Relaxed crystal structures

KH3F4 (R-3c), relaxed in PBE:
{"group": "R-3c", "cell": {"a": 7.411, "c": 13.506}, "sites": [["K", "6b", 0, 0, 0], ["H", "18e", 0.1898, 0, 0.25], ["F", "6a", 0, 0, 0.25], ["F", "18e", 0.3245, 0, 0.25]]}

KB2F7 (C2), relaxed in PBE:
{"group": "C2", "cell": {"a": 7.413, "b": 9.483, "c": 5.334, "beta": 99.05}, "sites": [["K", "2b", 0, 0.582, 0.5], ["B", "4c", 0.1834, 0.9136, 0.9481], ["F", "2a", 0, -0.0154, 0], ["F", "4c", 0.134, 0.7893, 0.8222], ["F", "4c", 0.2555, 0.012, 0.8018], ["F", "4c", 0.2853, 0.8957, 0.1852]]}

KBF4 (P6222), relaxed in PBE:
{"group": "P6_222", "cell": {"a": 7.629, "c": 6.883}, "sites": [["K", "3c", 0.5, 0, 0], ["B", "3d", 0.5, 0, 0.5], ["F", "12k", 0.4547, 0.1226, 0.3796]]}
